Relaxed surfaces of Sr3Ti4O11 (Cmmm)

Miller indices refer to the conventional cell with roughly a = 3.9 Å, b = 27.8 Å, c = 3.9 Å. A slab's termination, or an adsorbate's site, needn't be the most stable one. Unless it was free, the lattice is the bulk crystal's, which may come from another functional.

A (010) slab with H2O added as an adsorbate (2 H, 45 O, 12 Sr and 16 Ti atoms), relaxed in r2SCAN with the first 20 atoms held:
75
Lattice="0 7.8357 0 -7.7355 -3.9179 0 0 0 27.5151" pbc="T T F"
O -5.774 -2.014 6.629
O -5.774 1.904 6.629
O -1.906 1.904 6.629
O -1.906 5.822 6.629
Ti -3.901 -1.891 6.731
O -7.708 -0.06 6.656
O -3.84 -0.06 6.655
Ti -3.901 2.027 6.731
Ti -0.033 2.027 6.731
O -7.707 3.858 6.656
O -3.84 3.858 6.657
Ti -0.032 5.945 6.731
Sr -5.81 0.022 8.474
Sr -1.943 0.022 8.474
Sr -5.811 3.94 8.474
Sr -1.942 3.94 8.474
O -7.73 -1.973 8.579
O -7.73 1.945 8.579
O -3.861 1.944 8.579
O -3.862 5.863 8.579
O -5.785 -1.982 10.544
Ti -3.879 -1.903 10.549
O -3.85 -0.026 10.547
O -5.798 1.923 10.542
O -7.728 3.89 10.507
Ti -0.01 5.923 10.545
O -7.727 -0.018 10.582
O -1.939 1.937 10.556
Ti -3.881 2.012 10.55
Ti -0.011 1.992 10.6
O -3.867 3.892 10.56
O -1.926 5.839 10.554
O -7.725 -2.029 12.484
O -3.865 -1.95 12.509
Sr -5.82 -0.009 12.494
Sr -1.917 0.026 12.501
O -3.89 1.944 12.508
O -7.725 2.029 12.507
Sr -5.819 3.944 12.502
Sr -1.92 3.909 12.492
Ti -7.725 1.949 14.415
Ti -3.865 1.927 14.418
O -1.951 1.966 14.447
O -0.008 3.935 14.35
Ti -3.848 5.847 14.416
O -5.791 -1.949 14.478
O -3.884 0.015 14.49
O -5.813 1.982 14.484
O -3.864 3.934 14.458
O -1.933 5.902 14.455
Ti -7.724 -1.952 14.579
O -0.004 -0.001 14.572
O -3.886 1.992 16.425
O -0.027 2.111 16.409
O -0.034 5.701 16.448
O -3.831 5.871 16.437
Sr -5.779 -0.04 16.497
Sr -1.93 0.02 16.483
Sr -5.765 3.947 16.482
Sr -1.921 3.865 16.476
O -0.018 -0.009 18.159
Ti -7.682 2.045 18.242
O -5.857 -1.89 18.332
O -3.903 0.038 18.328
Ti -3.811 1.893 18.256
Ti -3.806 5.82 18.269
O -5.877 1.926 18.374
O -1.98 1.981 18.366
O -3.923 3.96 18.376
O -1.964 5.907 18.452
Ti -7.644 -2.087 18.643
O -0.206 3.96 18.695
H -1.063 3.955 19.144
O -0.017 1.663 20.453
H -0.825 1.345 20.864

A (010) slab (44 O, 12 Sr and 16 Ti atoms), relaxed in r2SCAN with the first 20 atoms held:
72
Lattice="0 7.8357 0 -7.7355 -3.9179 0 0 0 27.5151" pbc="T T F"
O -5.774 -2.014 6.629
O -5.774 1.904 6.629
O -1.906 1.904 6.629
O -1.906 5.822 6.629
Ti -3.901 -1.891 6.731
O -7.708 -0.06 6.656
O -3.84 -0.06 6.655
Ti -3.901 2.027 6.731
Ti -0.033 2.027 6.731
O -7.707 3.858 6.656
O -3.84 3.858 6.657
Ti -0.032 5.945 6.731
Sr -5.81 0.022 8.474
Sr -1.943 0.022 8.474
Sr -5.811 3.94 8.474
Sr -1.942 3.94 8.474
O -7.73 -1.973 8.579
O -7.73 1.945 8.579
O -3.861 1.944 8.579
O -3.862 5.863 8.579
O -5.799 -1.991 10.547
O -7.731 -0.028 10.548
O -3.863 -0.029 10.547
O -5.799 1.926 10.546
O -1.931 1.926 10.546
O -7.731 3.89 10.548
O -3.864 3.888 10.547
O -1.93 5.843 10.546
Ti -3.873 -1.899 10.56
Ti -3.874 2.019 10.559
Ti -0.006 2.017 10.559
Ti -0.006 5.935 10.559
Sr -5.798 0.038 12.503
Sr -1.931 0.037 12.503
O -3.869 1.939 12.5
O -0.003 1.941 12.502
Sr -5.798 3.955 12.503
Sr -1.931 3.956 12.503
O -3.869 5.856 12.5
O -0.001 5.858 12.501
Ti -7.72 -1.903 14.438
Ti -3.852 -1.903 14.441
O -3.878 -0.028 14.45
Ti -7.72 2.015 14.44
Ti -3.852 2.015 14.44
O -5.809 -1.989 14.455
O -5.808 1.929 14.457
O -1.94 1.929 14.457
O -3.877 3.89 14.451
O -0.01 3.891 14.456
O -1.941 5.847 14.456
O -0.01 7.809 14.455
O -3.875 1.949 16.422
O -0.008 1.949 16.426
O -3.877 5.867 16.422
O -0.009 5.868 16.425
Sr -5.789 0.015 16.538
Sr -1.919 0.01 16.54
Sr -5.79 3.934 16.539
Sr -1.92 3.926 16.54
Ti -7.699 -1.883 18.269
O -3.896 0.022 18.336
Ti -3.832 1.889 18.268
Ti -7.699 2.035 18.269
O -3.896 3.939 18.336
O -0.028 3.892 18.34
Ti -3.832 5.807 18.268
O -0.028 7.808 18.341
O -5.83 -1.96 18.379
O -5.83 1.958 18.376
O -1.963 1.957 18.379
O -1.964 5.874 18.377

A (010) slab with NH3 added as an adsorbate (3 H, 1 N, 44 O, 12 Sr and 16 Ti atoms), relaxed in r2SCAN with the first 20 atoms held:
76
Lattice="0 7.8357 0 -7.7355 -3.9179 0 0 0 27.5151" pbc="T T F"
O -5.774 -2.014 6.629
O -5.774 1.904 6.629
O -1.906 1.904 6.629
O -1.906 5.822 6.629
Ti -3.901 -1.891 6.731
O -7.708 -0.06 6.656
O -3.84 -0.06 6.655
Ti -3.901 2.027 6.731
Ti -0.033 2.027 6.731
O -7.707 3.858 6.656
O -3.84 3.858 6.657
Ti -0.032 5.945 6.731
Sr -5.81 0.022 8.474
Sr -1.943 0.022 8.474
Sr -5.811 3.94 8.474
Sr -1.942 3.94 8.474
O -7.73 -1.973 8.579
O -7.73 1.945 8.579
O -3.861 1.944 8.579
O -3.862 5.863 8.579
O -3.824 -0.032 10.538
O -1.901 1.924 10.527
O -3.827 3.897 10.542
O -1.907 5.836 10.519
Ti -0.047 5.933 10.549
O -5.775 -1.996 10.579
Ti -3.904 -1.915 10.553
O -7.686 -0.03 10.56
O -5.788 1.922 10.574
Ti -3.908 2.004 10.595
Ti -0.045 2.015 10.552
O -7.689 3.888 10.559
Sr -5.781 0.015 12.501
Sr -1.956 0.024 12.51
O -3.827 1.957 12.483
O -0.038 1.956 12.516
Sr -5.785 3.908 12.497
Sr -1.957 3.9 12.502
O -3.808 5.882 12.504
O -0.062 5.875 12.519
Ti -7.689 -2.012 14.424
O -5.814 -1.924 14.394
Ti -7.712 1.903 14.417
O -5.84 1.99 14.401
O -3.901 3.952 14.44
Ti -3.832 5.846 14.43
O -3.907 0.015 14.452
O -0.031 0.028 14.497
O -1.941 1.983 14.538
O -0.047 3.947 14.495
Ti -3.839 1.919 14.568
O -1.957 5.916 14.555
O -7.607 -1.929 16.442
O -3.956 -1.943 16.439
O -3.972 1.991 16.397
Sr -5.753 0.017 16.523
Sr -1.959 0.012 16.524
O -7.665 1.988 16.468
Sr -5.765 3.835 16.462
Sr -1.961 3.843 16.495
Ti -7.652 -2.035 18.259
O -3.92 0.086 18.326
O -1.876 2.025 18.27
O -3.892 3.973 18.339
Ti -3.903 5.786 18.27
Ti -0.116 5.801 18.274
O -7.731 -3.854 18.393
O -7.702 0.088 18.384
O -1.968 5.937 18.367
O -5.792 -1.91 18.517
Ti -3.662 1.848 18.706
O -5.865 2.154 18.693
H -5.829 3.023 19.12
N -3.59 1.936 20.607
H -3.069 2.627 21.13
H -4.154 1.381 21.235

A (010) slab with NH3 added as an adsorbate (3 H, 1 N, 44 O, 12 Sr and 16 Ti atoms), relaxed in r2SCAN with the first 20 atoms held:
76
Lattice="0 7.8357 0 -7.7355 -3.9179 0 0 0 27.5151" pbc="T T F"
O -5.774 -2.014 6.629
O -5.774 1.904 6.629
O -1.906 1.904 6.629
O -1.906 5.822 6.629
Ti -3.901 -1.891 6.731
O -7.708 -0.06 6.656
O -3.84 -0.06 6.655
Ti -3.901 2.027 6.731
Ti -0.033 2.027 6.731
O -7.707 3.858 6.656
O -3.84 3.858 6.657
Ti -0.032 5.945 6.731
Sr -5.81 0.022 8.474
Sr -1.943 0.022 8.474
Sr -5.811 3.94 8.474
Sr -1.942 3.94 8.474
O -7.73 -1.973 8.579
O -7.73 1.945 8.579
O -3.861 1.944 8.579
O -3.862 5.863 8.579
O -5.801 -1.989 10.547
O -7.733 -0.026 10.549
O -3.864 -0.026 10.55
O -5.802 1.928 10.548
O -1.928 1.928 10.547
O -7.731 3.892 10.549
O -3.864 3.896 10.54
O -1.931 5.846 10.548
Ti -3.872 -1.917 10.554
Ti -3.871 2.003 10.576
Ti -0.003 2.007 10.553
Ti -0.004 5.925 10.555
Sr -5.789 0.007 12.499
Sr -1.939 0.006 12.499
O -3.867 1.971 12.499
O -0.003 1.958 12.503
Sr -5.79 3.91 12.499
Sr -1.938 3.91 12.499
O -3.872 5.871 12.497
O 0 5.876 12.502
Ti -7.714 -2.011 14.426
O -5.805 -1.925 14.449
O -3.876 0.027 14.439
Ti -7.725 1.906 14.427
Ti -3.852 5.831 14.428
O -1.943 5.911 14.444
O -0.008 0.027 14.463
Ti -3.852 1.911 14.494
O -5.814 1.99 14.465
O -1.933 1.991 14.471
O -3.876 3.949 14.463
O -0.01 3.943 14.462
O -7.713 -1.94 16.429
O -3.873 -1.909 16.418
O -3.881 1.973 16.419
O -0.042 5.895 16.421
Sr -5.781 -0.015 16.529
Sr -1.919 -0.023 16.523
Sr -5.776 3.858 16.524
Sr -1.929 3.864 16.523
Ti -7.678 -2.023 18.258
Ti -7.713 1.891 18.254
O -3.893 3.988 18.314
Ti -3.829 5.807 18.251
O -5.817 -1.9 18.429
O -3.895 0.053 18.364
O -0.02 0.057 18.368
Ti -3.808 1.863 18.366
O -5.857 1.999 18.355
O -1.952 1.995 18.371
O -0.042 3.965 18.364
O -1.97 5.938 18.418
N -4.016 2.242 20.55
H -4.792 2.892 20.584
H -3.187 2.695 20.911
H -4.234 1.428 21.11

A (010) slab (44 O, 12 Sr and 16 Ti atoms), relaxed in r2SCAN with the first 20 atoms held:
72
Lattice="0 7.8357 0 -7.7355 -3.9179 0 0 0 27.5151" pbc="T T F"
O -5.774 -2.014 6.629
O -5.774 1.904 6.629
O -1.906 1.904 6.629
O -1.906 5.822 6.629
Ti -3.901 -1.891 6.731
O -7.708 -0.06 6.656
O -3.84 -0.06 6.655
Ti -3.901 2.027 6.731
Ti -0.033 2.027 6.731
O -7.707 3.858 6.656
O -3.84 3.858 6.657
Ti -0.032 5.945 6.731
Sr -5.81 0.022 8.474
Sr -1.943 0.022 8.474
Sr -5.811 3.94 8.474
Sr -1.942 3.94 8.474
O -7.73 -1.973 8.579
O -7.73 1.945 8.579
O -3.861 1.944 8.579
O -3.862 5.863 8.579
O -5.799 -1.989 10.546
O -7.732 -0.025 10.547
O -3.864 -0.025 10.549
O -5.799 1.928 10.546
O -1.931 1.928 10.547
O -7.731 3.893 10.547
O -3.864 3.893 10.544
O -1.931 5.847 10.547
Ti -3.873 -1.913 10.559
Ti -3.873 2.006 10.56
Ti -0.005 2.006 10.559
Ti -0.005 5.923 10.559
Sr -5.798 -0.001 12.5
Sr -1.93 -0.001 12.501
O -3.871 1.965 12.5
O 0 1.961 12.5
Sr -5.798 3.917 12.5
Sr -1.93 3.917 12.5
O -3.871 5.874 12.5
O -0.001 5.879 12.5
Ti -7.719 -2.009 14.441
O -3.877 0.029 14.449
Ti -7.719 1.909 14.44
Ti -3.851 1.908 14.44
Ti -3.852 5.826 14.441
O -5.808 -1.923 14.457
O -0.009 0.029 14.455
O -5.809 1.993 14.455
O -1.941 1.994 14.452
O -3.877 3.947 14.459
O -0.011 3.947 14.455
O -1.941 5.912 14.453
O -3.873 -1.93 16.421
O -3.874 1.977 16.422
O -0.01 1.984 16.422
O -0.009 5.901 16.422
Sr -5.789 -0.033 16.534
Sr -1.92 -0.034 16.534
Sr -5.789 3.883 16.535
Sr -1.922 3.885 16.533
Ti -7.703 -2.026 18.268
O -3.891 0.059 18.345
O -0.026 0.061 18.341
Ti -7.703 1.89 18.268
Ti -3.834 1.889 18.268
O -3.893 3.979 18.336
O -0.025 3.978 18.341
Ti -3.835 5.809 18.267
O -5.828 -1.904 18.372
O -5.827 2.012 18.374
O -1.96 2.013 18.376
O -1.959 5.93 18.375
